Relaxed structures from a DFT study of these cases:
- dicarbonyl(methylcyclopentadienyl)(nitrosyl)molybdenum adsorbed on a full inhibitor layer of bis(dimethylamino)dimethylsilane (bound by SiMe2(NMe2)2 → SiC4H12N* + C2H6N*; 1.3 per nm²) on bare W(110)
- the reaction Mo(MeCp)(CO)2(NO) → O* + C8H7MoNO2* (Mo(MeCp)(CO)2(NO) = dicarbonyl(methylcyclopentadienyl)(nitrosyl)molybdenum) at a full inhibitor layer of bis(dimethylamino)dimethylsilane (bound by SiMe2(NMe2)2 → SiC4H12N* + C2H6N*; 1.3 per nm²) on bare W(110)
- dicarbonyl(methylcyclopentadienyl)(nitrosyl)molybdenum adsorbed on a full inhibitor layer of bis(dimethylamino)dimethylsilane (bound by SiMe2(NMe2)2 → SiC4H12N* + C2H6N*; 1.3 per nm²), less one molecule per cell, on bare W(110)
- the reaction Mo(MeCp)(CO)2(NO) → O* + C8H7MoNO2* (Mo(MeCp)(CO)2(NO) = dicarbonyl(methylcyclopentadienyl)(nitrosyl)molybdenum) at a full inhibitor layer of bis(dimethylamino)dimethylsilane (bound by SiMe2(NMe2)2 → SiC4H12N* + C2H6N*; 1.3 per nm²), less one molecule per cell, on bare W(110)

They can include metastable forms and reference structures, such as a clean host or a free molecule. Learned potentials proposed many of the starting structures, and made any amorphous part.

A slab (C20H43MoN5O3Si2W84), relaxed in r2SCAN+rVV10 with the first 42 atoms held:
158
Lattice="12.9382 0 0 -5.9863 11.47 0 0 0 30" pbc="T T F"
W 3.862 0.273 6
W 11.586 0.819 6
W 6.373 1.365 6
W 1.159 1.912 6
W 8.883 2.458 6
W 3.669 3.004 6
W -1.545 3.55 6
W 6.179 4.096 6
W 0.965 4.643 6
W 8.69 5.189 6
W 3.476 5.735 6
W -1.738 6.281 6
W 5.986 6.827 6
W 0.772 7.374 6
W 8.497 7.92 6
W 3.283 8.466 6
W -1.931 9.012 6
W 5.793 9.558 6
W 0.579 10.104 6
W -4.635 10.651 6
W 3.09 11.197 6
W 0 0 8.235
W 7.724 0.546 8.235
W 2.51 1.092 8.235
W 10.235 1.639 8.235
W 5.021 2.185 8.235
W -0.193 2.731 8.235
W 7.531 3.277 8.235
W 2.317 3.823 8.235
W 10.042 4.37 8.235
W 4.828 4.916 8.235
W -0.386 5.462 8.235
W 7.338 6.008 8.235
W 2.124 6.554 8.235
W -3.09 7.101 8.235
W 4.635 7.647 8.235
W -0.579 8.193 8.235
W 7.145 8.739 8.235
W 1.931 9.285 8.235
W -3.283 9.832 8.235
W 4.441 10.378 8.235
W -0.772 10.924 8.235
W 3.865 0.265 10.436
W -1.54 3.559 10.45
W 0.796 7.376 10.434
W 11.576 0.802 10.469
W 6.372 1.369 10.468
W 1.156 1.931 10.467
W 8.876 2.457 10.475
W 3.663 2.992 10.471
W 6.188 4.116 10.476
W 0.972 4.64 10.463
W 8.692 5.221 10.535
W 3.475 5.718 10.467
W -1.732 6.294 10.474
W 5.998 6.848 10.489
W 3.307 8.48 10.457
W -1.943 8.985 10.476
W 5.791 9.567 10.469
W 0.574 10.109 10.453
W -4.645 10.644 10.478
W 3.076 11.195 10.476
W 8.482 7.89 10.558
W 10.252 1.619 12.567
W 5.018 2.201 12.604
W -0.184 2.723 12.59
W 10.13 4.424 12.616
W 4.815 4.931 12.588
W -0.363 5.458 12.576
W 2.114 6.585 12.576
W 4.619 7.645 12.59
W 1.905 9.289 12.625
W -3.303 9.918 12.585
W -0.79 10.951 12.568
W -5.983 11.463 12.615
W 7.727 0.569 12.723
W 2.483 1.143 12.677
W 7.506 3.267 12.653
W -0.547 8.202 12.661
W 2.296 3.829 12.82
W 7.163 8.727 12.754
W 4.447 10.381 12.759
W 7.285 5.985 12.884
W -2.985 7.185 12.973
H 9.947 3.646 14.389
N 7.516 7.444 14.429
N 7.855 4.307 14.465
N -1.497 7.911 14.515
H 7.606 1.431 14.725
O 8.938 7.398 14.806
H -2.702 9.628 14.911
Si 2.409 10.335 14.858
Si 2.547 2.112 15.048
C 9.215 4.302 14.999
H -0.953 5.94 15.024
H -0.946 9.923 15.008
N 4.24 10.419 15.015
H 6.111 3.321 15.097
N 2.413 3.975 15.053
H 4.484 4.364 15.08
H 9.611 5.284 15.244
H 4.317 8.313 15.223
C -1.739 9.184 15.208
H 10.404 1.04 15.263
C 7.739 0.567 15.426
H 0.323 4.098 15.395
H 5.859 9.151 15.439
H 11.881 0.129 15.522
C 6.883 3.958 15.521
H 3.459 5.753 15.461
C -1.114 6.906 15.51
H 5.001 1.836 15.647
C 3.579 4.675 15.602
H 1.229 5.6 15.603
C 4.79 9.209 15.64
C 10.803 0.114 15.687
H 0.147 2.006 15.784
C 1.251 4.521 15.772
H 6.757 0.41 15.875
H 9.273 3.692 15.908
H 6.411 4.844 15.932
H 1.004 0.501 16.017
H -0.192 7.198 16.024
C 1.091 1.58 16.128
C 4.037 1.67 16.129
H 8.415 0.966 16.188
H 2.149 8.235 16.243
H 3.973 0.593 16.317
H 7.368 3.413 16.334
H -1.911 6.774 16.254
H -1.774 9.036 16.29
C 1.863 9.283 16.344
H 0.776 9.332 16.428
H -3.606 10.435 16.529
H 3.703 4.468 16.67
Mo 7.905 7.616 16.662
H 4.614 9.216 16.722
H 10.593 0.093 16.768
H 1.336 4.329 16.85
H 4.034 2.18 17.098
C 6.21 6.762 17.056
H 6.744 10.575 17.126
H 1.231 1.813 17.19
C -4.118 9.806 17.235
C 8.454 5.925 17.349
H 2.287 9.68 17.274
O 5.212 6.304 17.436
C 7.454 9.885 17.55
O 8.756 4.989 17.983
C -3.545 8.776 18.045
H -2.509 8.48 18.094
C 7.157 8.927 18.561
H 5.003 8.972 18.7
C 8.364 8.258 18.872
C 5.879 8.79 19.321
H 8.477 7.487 19.619
H 5.781 7.797 19.759
H 5.866 9.52 20.134

A slab (C12H36N4Si2W84), relaxed in r2SCAN+rVV10 with the first 42 atoms held:
138
Lattice="12.9382 0 0 -5.9863 11.47 0 0 0 25" pbc="T T F"
W 3.862 0.273 6
W 11.586 0.819 6
W 6.373 1.365 6
W 1.159 1.912 6
W 8.883 2.458 6
W 3.669 3.004 6
W -1.545 3.55 6
W 6.179 4.096 6
W 0.965 4.643 6
W 8.69 5.189 6
W 3.476 5.735 6
W -1.738 6.281 6
W 5.986 6.827 6
W 0.772 7.374 6
W 8.497 7.92 6
W 3.283 8.466 6
W -1.931 9.012 6
W 5.793 9.558 6
W 0.579 10.104 6
W -4.635 10.651 6
W 3.09 11.197 6
W 0 0 8.235
W 7.724 0.546 8.235
W 2.51 1.092 8.235
W 10.235 1.639 8.235
W 5.021 2.185 8.235
W -0.193 2.731 8.235
W 7.531 3.277 8.235
W 2.317 3.823 8.235
W 10.042 4.37 8.235
W 4.828 4.916 8.235
W -0.386 5.462 8.235
W 7.338 6.008 8.235
W 2.124 6.554 8.235
W -3.09 7.101 8.235
W 4.635 7.647 8.235
W -0.579 8.193 8.235
W 7.145 8.739 8.235
W 1.931 9.285 8.235
W -3.283 9.832 8.235
W 4.441 10.378 8.235
W -0.772 10.924 8.235
W -1.556 3.556 10.432
W 3.865 0.28 10.46
W 11.582 0.804 10.482
W 6.393 1.391 10.497
W 1.175 1.925 10.48
W 8.876 2.444 10.483
W 3.671 3.002 10.471
W 6.177 4.101 10.457
W 0.963 4.635 10.476
W 8.679 5.183 10.492
W 3.466 5.721 10.477
W -1.73 6.294 10.481
W 5.99 6.829 10.469
W 0.781 7.383 10.46
W 8.49 7.912 10.466
W 3.298 8.473 10.467
W -1.934 9.001 10.481
W 5.79 9.558 10.474
W 0.562 10.107 10.471
W -4.64 10.653 10.466
W 3.078 11.187 10.488
W 10.27 1.615 12.583
W 5.044 2.216 12.616
W 10.117 4.365 12.596
W 4.844 4.918 12.591
W -0.352 5.451 12.584
W 7.372 6.047 12.629
W 2.11 6.591 12.613
W 4.629 7.633 12.606
W 7.149 8.728 12.622
W 1.885 9.275 12.648
W -3.313 9.849 12.579
W -0.783 10.947 12.597
W 6.944 11.457 12.624
W 7.733 0.546 12.715
W 2.534 1.115 12.65
W -0.16 2.7 12.658
W -3.073 7.084 12.724
W -0.616 8.222 12.735
W 7.559 3.308 12.846
W 2.329 3.841 12.798
W 4.454 10.364 12.795
N -1.903 7.761 14.477
H 10.047 3.74 14.709
H -2.792 9.722 14.718
N 7.916 3.652 14.795
H 7.639 1.311 14.866
Si 1.033 2.588 14.929
H -1.181 5.823 14.938
Si 2.477 10.26 14.9
H 2.763 0.633 14.977
N 2.325 3.947 15.046
N 4.322 10.374 15.065
H 0.87 5.466 15.233
H 10.427 1.006 15.29
H 2.55 6.013 15.35
H 4.514 8.274 15.305
C -2.43 8.857 15.303
H 3.994 2.699 15.352
C 9.188 4.007 15.369
C -1.422 6.765 15.447
C 7.755 0.435 15.533
H 5.988 3.238 15.471
H 6.006 9.197 15.543
H 11.93 0.133 15.582
C 1.961 1.066 15.608
H 4.286 4.437 15.573
H 9.238 5.077 15.607
C 1.849 5.21 15.624
C 10.847 0.096 15.728
C 3.572 3.624 15.741
C 4.926 9.198 15.72
H 1.248 0.255 15.777
C 6.898 3.704 15.829
H 6.759 0.223 15.927
H -3.267 8.509 15.922
H -0.535 7.134 15.977
H -1.647 9.278 15.951
H 6.676 4.742 16.12
H -0.685 3.922 16.225
H -2.197 6.538 16.191
H 2.273 8.092 16.195
H 8.384 0.811 16.346
H 9.385 3.436 16.291
H 0.839 9.109 16.319
C 1.932 9.119 16.315
C -0.112 3.008 16.39
H -0.825 2.197 16.542
H 2.441 1.311 16.562
H 7.239 3.164 16.723
H 1.798 5.15 16.72
H 10.629 0.077 16.806
H 3.403 3.525 16.824
H 4.731 9.216 16.801
H 0.469 3.119 17.313
H 2.275 9.502 17.284

A slab (C20H43MoN5O3Si2W84), relaxed in r2SCAN+rVV10 with the first 42 atoms held:
158
Lattice="12.9382 0 0 -5.9863 11.47 0 0 0 30" pbc="T T F"
W 3.862 0.273 6
W 11.586 0.819 6
W 6.373 1.365 6
W 1.159 1.912 6
W 8.883 2.458 6
W 3.669 3.004 6
W -1.545 3.55 6
W 6.179 4.096 6
W 0.965 4.643 6
W 8.69 5.189 6
W 3.476 5.735 6
W -1.738 6.281 6
W 5.986 6.827 6
W 0.772 7.374 6
W 8.497 7.92 6
W 3.283 8.466 6
W -1.931 9.012 6
W 5.793 9.558 6
W 0.579 10.104 6
W -4.635 10.651 6
W 3.09 11.197 6
W 0 0 8.235
W 7.724 0.546 8.235
W 2.51 1.092 8.235
W 10.235 1.639 8.235
W 5.021 2.185 8.235
W -0.193 2.731 8.235
W 7.531 3.277 8.235
W 2.317 3.823 8.235
W 10.042 4.37 8.235
W 4.828 4.916 8.235
W -0.386 5.462 8.235
W 7.338 6.008 8.235
W 2.124 6.554 8.235
W -3.09 7.101 8.235
W 4.635 7.647 8.235
W -0.579 8.193 8.235
W 7.145 8.739 8.235
W 1.931 9.285 8.235
W -3.283 9.832 8.235
W 4.441 10.378 8.235
W -0.772 10.924 8.235
W 3.872 0.271 10.437
W 0.783 7.371 10.448
W 3.295 8.475 10.445
W 11.576 0.801 10.473
W 6.392 1.374 10.493
W 1.158 1.937 10.474
W 8.875 2.444 10.479
W 3.668 2.992 10.475
W -1.546 3.556 10.454
W 6.18 4.102 10.461
W 0.963 4.645 10.46
W 8.687 5.17 10.487
W 3.468 5.727 10.474
W -1.731 6.298 10.489
W 5.993 6.828 10.487
W 8.494 7.899 10.506
W -1.945 9 10.483
W 5.78 9.553 10.478
W 0.555 10.084 10.478
W -4.639 10.659 10.482
W 3.073 11.183 10.485
W 0.001 0.026 12.622
W 10.248 1.61 12.573
W 5.046 2.177 12.604
W -0.182 2.744 12.6
W 10.094 4.395 12.612
W 4.824 4.839 12.593
W -0.385 5.482 12.601
W 2.121 6.573 12.581
W 1.947 9.249 12.635
W -3.286 9.944 12.622
W -0.807 10.936 12.594
W 7.726 0.503 12.711
W 2.477 1.138 12.687
W 7.311 5.962 12.736
W -3.134 7.106 12.712
W 4.664 7.612 12.666
W 7.154 8.809 12.683
W 7.545 3.274 12.803
W 2.314 3.833 12.784
W -0.569 8.189 12.834
W 4.466 10.369 12.761
N 6.274 7.289 13.874
O -4.032 8.552 13.922
H 9.932 2.42 14.62
H 10.016 4.244 14.667
H 7.508 1.217 14.791
N 8.046 3.354 14.758
N -0.901 8.352 14.797
H 4.735 3.947 14.872
Si 2.526 10.234 14.895
H -0.606 10.451 14.947
C 9.435 3.326 15.031
N 2.624 4.098 14.974
N 4.36 10.379 15.049
Si 2.349 2.237 15.057
H 4.086 5.601 15.129
H -2.275 9.915 15.217
H 10.529 0.99 15.31
H -0.969 6.315 15.309
H 4.533 8.288 15.325
C 3.959 4.538 15.384
H 1.831 5.993 15.383
C -1.226 9.638 15.381
C 7.794 0.409 15.494
H 0.647 4.681 15.453
Mo 7.538 7.575 15.496
H 11.988 0.065 15.616
H -0.102 2.54 15.586
H 6.02 9.268 15.556
C 10.905 0.072 15.739
H 4.693 1.621 15.73
C 1.671 4.953 15.695
C 4.932 9.217 15.724
C -0.777 7.282 15.78
H 6.372 2.76 15.886
C 7.177 3.497 15.911
H 6.728 4.492 15.934
H 6.874 0.174 16.034
C 8.8 6.237 15.956
C 0.78 2.151 16.107
H 9.687 3.349 16.097
H -4.208 10.916 16.133
H 8.484 0.898 16.187
C 3.716 1.625 16.218
H 0.221 7.263 16.227
H 2.42 8.12 16.308
H 0.575 1.113 16.355
C 2.095 9.156 16.396
H 3.501 0.592 16.501
H 4.118 4.431 16.461
O 9.575 5.575 16.529
H 1.019 9.168 16.546
H -1.039 9.659 16.463
H -1.503 7.396 16.589
H -3.096 8.531 16.602
C 6.274 6.705 16.7
H 10.667 0.04 16.812
H 7.735 3.358 16.841
H 1.829 4.887 16.78
H 4.768 9.261 16.805
C -4.574 10.172 16.824
C -4.077 8.842 16.914
H 0.898 2.695 17.05
H 3.774 2.213 17.139
H 2.554 9.593 17.291
O 5.531 6.218 17.449
C 7.327 10.32 17.761
C 8.058 8.157 17.875
H 6.744 11.214 17.929
H 8.331 7.236 18.371
C 7.118 9.106 18.412
H 5.354 8.1 19.108
C 6.1 8.822 19.457
H 5.579 9.732 19.757
H 6.555 8.382 20.349

A slab (C14H25MoN3O3SiW84), relaxed in r2SCAN+rVV10 with the first 42 atoms held:
131
Lattice="12.9382 0 0 -5.9863 11.47 0 0 0 25" pbc="T T F"
W 3.862 0.273 6
W 11.586 0.819 6
W 6.373 1.365 6
W 1.159 1.912 6
W 8.883 2.458 6
W 3.669 3.004 6
W -1.545 3.55 6
W 6.179 4.096 6
W 0.965 4.643 6
W 8.69 5.189 6
W 3.476 5.735 6
W -1.738 6.281 6
W 5.986 6.827 6
W 0.772 7.374 6
W 8.497 7.92 6
W 3.283 8.466 6
W -1.931 9.012 6
W 5.793 9.558 6
W 0.579 10.104 6
W -4.635 10.651 6
W 3.09 11.197 6
W 0 0 8.235
W 7.724 0.546 8.235
W 2.51 1.092 8.235
W 10.235 1.639 8.235
W 5.021 2.185 8.235
W -0.193 2.731 8.235
W 7.531 3.277 8.235
W 2.317 3.823 8.235
W 10.042 4.37 8.235
W 4.828 4.916 8.235
W -0.386 5.462 8.235
W 7.338 6.008 8.235
W 2.124 6.554 8.235
W -3.09 7.101 8.235
W 4.635 7.647 8.235
W -0.579 8.193 8.235
W 7.145 8.739 8.235
W 1.931 9.285 8.235
W -3.283 9.832 8.235
W 4.441 10.378 8.235
W -0.772 10.924 8.235
W 3.867 0.272 10.435
W -1.729 6.265 10.449
W -1.925 8.979 10.433
W 5.773 9.572 10.445
W 11.581 0.823 10.493
W 6.384 1.382 10.471
W 1.144 1.905 10.515
W 8.881 2.447 10.474
W 3.663 2.993 10.469
W -1.545 3.552 10.455
W 6.193 4.119 10.475
W 0.958 4.62 10.492
W 8.695 5.208 10.501
W 3.474 5.735 10.467
W 5.992 6.864 10.491
W 0.779 7.366 10.458
W 8.493 7.913 10.504
W 3.293 8.477 10.475
W 0.577 10.124 10.459
W -4.65 10.65 10.477
W 3.078 11.198 10.484
W 10.249 1.644 12.586
W 4.992 2.212 12.591
W 2.341 3.872 12.642
W 10.094 4.357 12.595
W 4.793 4.929 12.599
W -0.372 5.444 12.619
W 2.101 6.574 12.638
W 4.638 7.657 12.616
W -0.58 8.185 12.567
W 1.878 9.28 12.62
W -3.213 9.823 12.574
W -0.801 10.946 12.587
W 7.691 0.602 12.734
W 2.535 1.104 12.707
W 7.502 3.325 12.692
W 7.338 5.972 12.741
W 6.923 11.381 12.669
W -0.171 2.728 12.845
W -3.066 7.108 12.79
W 7.183 8.734 12.775
W 4.427 10.382 12.765
N 0.981 1.02 14.084
C -4.212 8.532 14.177
N 7.49 4.614 14.481
H 7.615 1.587 14.644
O 0.298 2.163 14.692
O -3.542 7.487 14.727
H 9.628 4.752 14.757
Si 2.318 10.442 14.831
H -0.875 11.17 14.827
H 5.392 4.528 14.903
N 4.141 10.362 15.03
Mo -4.079 10.671 14.977
H 3.793 8.294 15.243
H 10.401 0.96 15.339
C 8.691 4.616 15.332
H 5.489 8.746 15.336
C 7.75 0.729 15.364
C 6.358 4.546 15.424
C -1.762 11.053 15.452
H 11.834 0.01 15.623
H 3.507 1.691 15.64
C 4.485 9.05 15.625
C 10.755 0.012 15.752
H 6.792 0.638 15.876
H 8.767 3.675 15.888
H -1.816 8.867 15.894
C 3.445 0.659 15.962
H 6.407 3.628 16.028
H 8.68 5.458 16.032
H 8.492 1.117 16.065
H 6.369 5.413 16.095
H 1.699 8.364 16.139
C -2.169 9.866 16.106
C 7.426 9.989 16.142
C 1.574 9.439 16.258
H 0.505 9.648 16.301
H 4.412 9.081 16.717
H 4.531 11.437 16.824
C 2.581 0.159 16.978
O 6.856 9.564 17.056
C -3.157 10.215 17.058
H 2.017 9.75 17.212
H 1.225 1.785 17.266
H -3.626 9.533 17.749
C 1.681 0.978 17.841
H 0.887 0.368 18.273
H 2.248 1.423 18.665

A slab (C14H25MoN3O3SiW84), relaxed in r2SCAN+rVV10 with the first 42 atoms held:
131
Lattice="12.9382 0 0 -5.9863 11.47 0 0 0 25" pbc="T T F"
W 3.862 0.273 6
W 11.586 0.819 6
W 6.373 1.365 6
W 1.159 1.912 6
W 8.883 2.458 6
W 3.669 3.004 6
W -1.545 3.55 6
W 6.179 4.096 6
W 0.965 4.643 6
W 8.69 5.189 6
W 3.476 5.735 6
W -1.738 6.281 6
W 5.986 6.827 6
W 0.772 7.374 6
W 8.497 7.92 6
W 3.283 8.466 6
W -1.931 9.012 6
W 5.793 9.558 6
W 0.579 10.104 6
W -4.635 10.651 6
W 3.09 11.197 6
W 0 0 8.235
W 7.724 0.546 8.235
W 2.51 1.092 8.235
W 10.235 1.639 8.235
W 5.021 2.185 8.235
W -0.193 2.731 8.235
W 7.531 3.277 8.235
W 2.317 3.823 8.235
W 10.042 4.37 8.235
W 4.828 4.916 8.235
W -0.386 5.462 8.235
W 7.338 6.008 8.235
W 2.124 6.554 8.235
W -3.09 7.101 8.235
W 4.635 7.647 8.235
W -0.579 8.193 8.235
W 7.145 8.739 8.235
W 1.931 9.285 8.235
W -3.283 9.832 8.235
W 4.441 10.378 8.235
W -0.772 10.924 8.235
W 0.788 7.365 10.435
W 3.859 0.277 10.465
W 11.566 0.827 10.466
W 6.376 1.357 10.483
W 1.142 1.922 10.49
W 8.882 2.442 10.472
W 3.675 2.994 10.465
W -1.543 3.567 10.459
W 6.199 4.102 10.48
W 0.965 4.641 10.475
W 8.697 5.201 10.511
W 3.483 5.728 10.46
W -1.733 6.291 10.478
W 6.001 6.83 10.48
W 8.504 7.922 10.526
W 3.303 8.47 10.457
W -1.929 9.007 10.472
W 5.78 9.565 10.47
W 0.564 10.111 10.484
W -4.673 10.672 10.454
W 3.077 11.195 10.472
W 10.251 1.646 12.573
W 5.001 2.16 12.612
W 2.355 3.927 12.624
W 10.105 4.382 12.612
W 4.817 4.906 12.6
W -0.366 5.467 12.623
W 2.099 6.58 12.613
W 4.632 7.611 12.604
W 1.96 9.267 12.588
W -3.357 9.953 12.636
W 7.7 0.559 12.745
W 2.537 1.185 12.679
W -0.174 2.726 12.699
W 7.5 3.288 12.681
W -0.554 8.17 12.661
W 7.093 8.612 12.676
W 4.437 10.395 12.742
W -0.789 10.933 12.689
W 6.952 11.406 12.692
W 7.407 5.95 12.795
W -3.028 7.111 12.778
O 0.879 1.421 13.861
N -5.172 10.046 13.905
C -2.17 8.73 14.08
O -0.942 9.374 14.318
N 7.348 4.482 14.513
H 7.591 1.45 14.705
H 5.211 4.671 14.796
Si 2.506 10.392 14.807
H 9.423 4.499 14.992
N 4.333 10.401 15.026
Mo -3.913 8.998 15.144
H 4.282 8.29 15.207
H 10.629 1.008 15.308
C 6.125 4.335 15.319
C 7.811 0.598 15.406
H 5.874 9.035 15.437
C 8.459 4.243 15.451
C -3.09 10.773 15.499
H 5.951 3.294 15.622
C 4.81 9.149 15.636
C 10.944 0.055 15.742
H 6.046 11.465 15.65
H 8.493 3.192 15.751
H 6.864 0.402 15.913
O 3.402 0.23 15.975
H -3.061 6.291 16.04
H 2.134 8.206 16.025
H 8.526 1.028 16.111
H 7.191 6.779 16.086
C 1.826 9.244 16.144
H 0.742 9.283 16.053
H 6.182 4.952 16.227
H 8.347 4.841 16.36
C -3.559 7.146 16.464
C 7.969 7.4 16.502
H -0.854 7.757 16.635
H 4.628 9.151 16.72
H 10.671 0.034 16.806
C -2.885 8.221 17.105
H 2.11 9.598 17.142
C 7.778 8.636 17.165
C -1.425 8.308 17.382
H 6.839 9.13 17.353
H -1.084 9.344 17.375
C -3.889 9.144 17.516
H -3.706 10.078 18.025
H -1.196 7.886 18.365

A slab (C14H25MoN3O3SiW84), relaxed in r2SCAN+rVV10 with the first 42 atoms held:
131
Lattice="12.9382 0 0 -5.9863 11.47 0 0 0 25" pbc="T T F"
W 3.862 0.273 6
W 11.586 0.819 6
W 6.373 1.365 6
W 1.159 1.912 6
W 8.883 2.458 6
W 3.669 3.004 6
W -1.545 3.55 6
W 6.179 4.096 6
W 0.965 4.643 6
W 8.69 5.189 6
W 3.476 5.735 6
W -1.738 6.281 6
W 5.986 6.827 6
W 0.772 7.374 6
W 8.497 7.92 6
W 3.283 8.466 6
W -1.931 9.012 6
W 5.793 9.558 6
W 0.579 10.104 6
W -4.635 10.651 6
W 3.09 11.197 6
W 0 0 8.235
W 7.724 0.546 8.235
W 2.51 1.092 8.235
W 10.235 1.639 8.235
W 5.021 2.185 8.235
W -0.193 2.731 8.235
W 7.531 3.277 8.235
W 2.317 3.823 8.235
W 10.042 4.37 8.235
W 4.828 4.916 8.235
W -0.386 5.462 8.235
W 7.338 6.008 8.235
W 2.124 6.554 8.235
W -3.09 7.101 8.235
W 4.635 7.647 8.235
W -0.579 8.193 8.235
W 7.145 8.739 8.235
W 1.931 9.285 8.235
W -3.283 9.832 8.235
W 4.441 10.378 8.235
W -0.772 10.924 8.235
W 3.867 0.271 10.435
W -1.729 6.265 10.449
W -1.925 8.979 10.434
W 5.773 9.571 10.444
W 11.581 0.823 10.493
W 6.384 1.381 10.471
W 1.145 1.905 10.515
W 8.882 2.447 10.474
W 3.663 2.993 10.469
W -1.544 3.551 10.455
W 6.193 4.119 10.475
W 0.959 4.62 10.491
W 8.695 5.208 10.502
W 3.474 5.735 10.466
W 5.992 6.864 10.491
W 0.779 7.366 10.459
W 8.493 7.913 10.505
W 3.293 8.477 10.475
W 0.577 10.123 10.46
W -4.65 10.649 10.477
W 3.077 11.198 10.485
W 10.25 1.643 12.587
W 4.994 2.215 12.591
W 2.342 3.871 12.641
W 10.094 4.358 12.595
W 4.794 4.929 12.599
W -0.372 5.444 12.62
W 2.102 6.573 12.638
W 4.638 7.657 12.616
W -0.58 8.184 12.566
W 1.881 9.279 12.62
W -3.216 9.821 12.575
W -0.803 10.945 12.589
W 7.692 0.601 12.732
W 2.537 1.104 12.707
W 7.503 3.323 12.693
W 7.339 5.971 12.741
W 6.923 11.383 12.669
W -0.169 2.728 12.844
W -3.065 7.11 12.793
W 7.182 8.734 12.776
W 4.428 10.381 12.765
N 0.984 1.021 14.084
C -4.217 8.531 14.18
N 7.505 4.611 14.481
H 7.616 1.58 14.659
O 0.303 2.167 14.69
H 9.648 4.76 14.741
O -3.544 7.484 14.728
Si 2.329 10.44 14.831
H -0.842 11.127 14.804
H 5.413 4.522 14.92
N 4.153 10.38 15.028
Mo -4.066 10.677 14.979
H 10.382 0.986 15.312
C 8.714 4.611 15.32
H 3.849 8.307 15.253
C 7.746 0.719 15.374
C 6.382 4.54 15.434
H 5.534 8.799 15.359
C -1.738 11.026 15.423
H 11.834 0.061 15.592
H 3.568 1.677 15.61
C 4.521 9.082 15.637
C 10.756 0.047 15.732
C 3.491 0.647 15.936
H 6.783 0.619 15.877
H 8.801 3.665 15.867
H -1.82 8.844 15.878
H 6.438 3.623 16.038
H 8.706 5.447 16.027
H 8.479 1.102 16.087
H 6.398 5.408 16.105
H 1.748 8.348 16.133
C -2.156 9.849 16.089
C 7.432 10.063 16.177
C 1.598 9.42 16.253
H 0.523 9.604 16.288
H 4.435 9.119 16.727
H 10.53 0.011 16.806
C 2.633 0.167 16.966
C -3.127 10.217 17.05
O 6.859 9.689 17.111
H 2.027 9.74 17.21
H 1.321 1.825 17.273
C 1.765 1.007 17.842
H -3.597 9.545 17.751
H 0.963 0.418 18.286
H 2.355 1.439 18.656

A slab (C14H25MoN3O3SiW84), relaxed in r2SCAN+rVV10 with the first 42 atoms held:
131
Lattice="12.9382 0 0 -5.9863 11.47 0 0 0 25" pbc="T T F"
W 3.862 0.273 6
W 11.586 0.819 6
W 6.373 1.365 6
W 1.159 1.912 6
W 8.883 2.458 6
W 3.669 3.004 6
W -1.545 3.55 6
W 6.179 4.096 6
W 0.965 4.643 6
W 8.69 5.189 6
W 3.476 5.735 6
W -1.738 6.281 6
W 5.986 6.827 6
W 0.772 7.374 6
W 8.497 7.92 6
W 3.283 8.466 6
W -1.931 9.012 6
W 5.793 9.558 6
W 0.579 10.104 6
W -4.635 10.651 6
W 3.09 11.197 6
W 0 0 8.235
W 7.724 0.546 8.235
W 2.51 1.092 8.235
W 10.235 1.639 8.235
W 5.021 2.185 8.235
W -0.193 2.731 8.235
W 7.531 3.277 8.235
W 2.317 3.823 8.235
W 10.042 4.37 8.235
W 4.828 4.916 8.235
W -0.386 5.462 8.235
W 7.338 6.008 8.235
W 2.124 6.554 8.235
W -3.09 7.101 8.235
W 4.635 7.647 8.235
W -0.579 8.193 8.235
W 7.145 8.739 8.235
W 1.931 9.285 8.235
W -3.283 9.832 8.235
W 4.441 10.378 8.235
W -0.772 10.924 8.235
W -1.891 8.985 10.445
W 3.853 0.271 10.532
W 11.564 0.805 10.454
W 6.373 1.37 10.484
W 1.143 1.901 10.467
W 8.872 2.442 10.466
W 3.642 2.995 10.478
W -1.537 3.55 10.465
W 6.177 4.108 10.483
W 0.967 4.631 10.472
W 8.679 5.19 10.478
W 3.471 5.734 10.463
W -1.719 6.27 10.48
W 5.993 6.849 10.476
W 0.787 7.354 10.454
W 8.481 7.905 10.474
W 3.298 8.478 10.47
W 5.796 9.566 10.49
W 0.579 10.114 10.467
W -4.641 10.655 10.475
W 3.076 11.19 10.477
W 12.916 0.005 12.645
W 10.268 1.622 12.581
W -0.172 2.708 12.619
W 2.275 3.824 12.627
W 10.047 4.252 12.578
W 4.753 4.968 12.596
W 2.103 6.582 12.601
W 4.645 7.674 12.615
W 1.911 9.278 12.613
W -3.243 9.663 12.592
W 7.713 0.609 12.713
W 5.027 2.309 12.688
W 7.504 3.326 12.702
W -0.374 5.458 12.703
W 7.381 6.033 12.73
W -3.1 6.992 12.672
W -0.572 8.23 12.718
W 7.139 8.696 12.716
W -0.755 11.018 12.721
W 2.483 1.096 12.811
W 4.401 10.373 12.771
O -1.485 6.743 13.869
N -1.513 9.552 13.917
C -4.34 10.85 14.035
C 4.24 1.09 14.319
O 7.359 10.318 14.353
N 7.438 4.66 14.464
H 7.537 1.535 14.64
O 4.918 2.093 14.789
H 5.315 4.575 14.81
H 9.558 4.688 14.828
Si 2.463 10.464 14.81
Mo -2.563 10.86 14.989
N 4.287 10.525 15.067
H 10.423 1.168 15.215
C 7.73 0.68 15.348
C 6.267 4.66 15.358
C 8.598 4.719 15.367
H 4.364 8.436 15.413
H 11.894 0.284 15.62
C 10.807 0.268 15.707
H 5.88 9.302 15.717
H 6.756 0.498 15.8
C 4.797 9.355 15.815
H 6.24 5.586 15.944
H 8.602 5.652 15.946
H 6.289 3.796 16.033
H 8.405 1.129 16.081
H 8.586 3.868 16.06
H 2.085 8.303 16.066
H 0.68 9.365 16.059
C 1.766 9.341 16.164
H -4.04 8.809 16.612
H 10.526 0.3 16.769
H 2.229 2.317 16.825
C -3.441 9.683 16.822
H -4.945 11.334 16.787
H 3.987 2.39 16.931
H -1.374 8.867 16.938
H 4.529 9.435 16.876
C -3.918 11.024 16.9
C -2.036 9.719 16.992
C 3.17 0.42 17.128
H 2.034 9.712 17.161
C -1.647 11.072 17.176
C 3.101 1.897 17.329
H -0.641 11.429 17.341
H 3.022 2.127 18.395
